Relaxed point defects in PrMg5 (P6/mmm)

Each is one defect in a periodic cell, named by the atoms that it adds and removes. Nearby atoms may have rearranged, and its site needn't be the most stable one. Unless it was free, the lattice is the bulk crystal's, which may come from another functional.

One interstitial Si atom (Mg60Pr12Si), relaxed in r2SCAN with the lattice free:
73
Lattice="5.0976 8.8291 -0.0007 5.0975 -8.8292 0.0008 0.0002 -0.0024 -20.5943" pbc="T T T"
Pr 7.648 -4.209 -20.574
Pr 5.298 -0.139 -20.574
Pr 9.998 -0.139 -20.574
Pr 7.648 4.391 -20.505
Mg 2.551 1.447 -20.217
Mg 5.231 -5.986 -18.774
Mg 2.551 -1.344 -18.774
Mg 4.968 2.843 -18.775
Mg 5.046 -2.998 -18.717
Mg 7.648 1.509 -18.717
Mg 5.153 5.831 -18.717
Mg 7.648 -1.496 -18.551
Mg 2.551 1.448 -17.286
Mg 7.648 -4.265 -17.108
Mg 5.249 -0.11 -17.108
Mg 10.047 -0.11 -17.108
Mg 7.648 4.391 -17.13
Mg 5.28 -6.014 -15.535
Mg 2.55 -1.285 -15.535
Mg 4.918 2.815 -15.536
Mg 5.082 -2.976 -15.433
Mg 7.648 1.469 -15.433
Mg 5.117 5.853 -15.434
Mg 7.648 -1.494 -15.294
Si 2.55 1.449 -14.56
Pr 7.648 4.392 -13.689
Pr 0.084 0.024 -13.638
Pr 5.017 0.024 -13.638
Pr 2.55 4.297 -13.639
Mg 5.111 -2.959 -11.919
Mg 7.648 -1.494 -11.921
Mg 7.648 1.435 -11.919
Mg 5.087 5.87 -11.919
Mg 5.077 -5.896 -11.728
Mg 2.55 -1.52 -11.728
Mg 2.55 1.449 -11.715
Mg 5.121 2.933 -11.728
Mg 5.113 -0.03 -10.234
Mg 2.55 4.408 -10.234
Mg 7.648 4.392 -10.212
Mg 5.086 8.799 -10.234
Mg 5.082 -2.975 -8.665
Mg 7.648 -1.493 -8.659
Mg 7.648 1.469 -8.665
Mg 5.116 5.855 -8.666
Mg 2.55 1.45 -8.642
Mg 5.105 -5.911 -8.471
Mg 2.55 -1.486 -8.471
Mg 5.093 2.918 -8.472
Pr 7.648 -4.385 -6.846
Pr 5.143 -0.047 -6.847
Pr 10.153 -0.047 -6.847
Pr 7.648 4.393 -6.741
Mg 2.55 1.45 -5.496
Mg 7.648 -1.493 -5.155
Mg 5.099 -2.965 -5.096
Mg 7.648 1.45 -5.096
Mg 5.099 5.864 -5.097
Mg 5.145 -5.934 -4.834
Mg 2.55 -1.441 -4.834
Mg 5.054 2.895 -4.834
Mg 7.648 -4.383 -3.435
Mg 5.145 -0.048 -3.435
Mg 10.151 -0.048 -3.435
Mg 7.648 4.393 -3.354
Mg 2.55 1.45 -2.544
Mg 7.648 -1.493 -1.997
Mg 5.034 -3.002 -1.86
Mg 7.648 1.524 -1.86
Mg 5.164 5.827 -1.86
Mg 5.2 -5.967 -1.527
Mg 2.55 -1.376 -1.528
Mg 4.998 2.862 -1.528
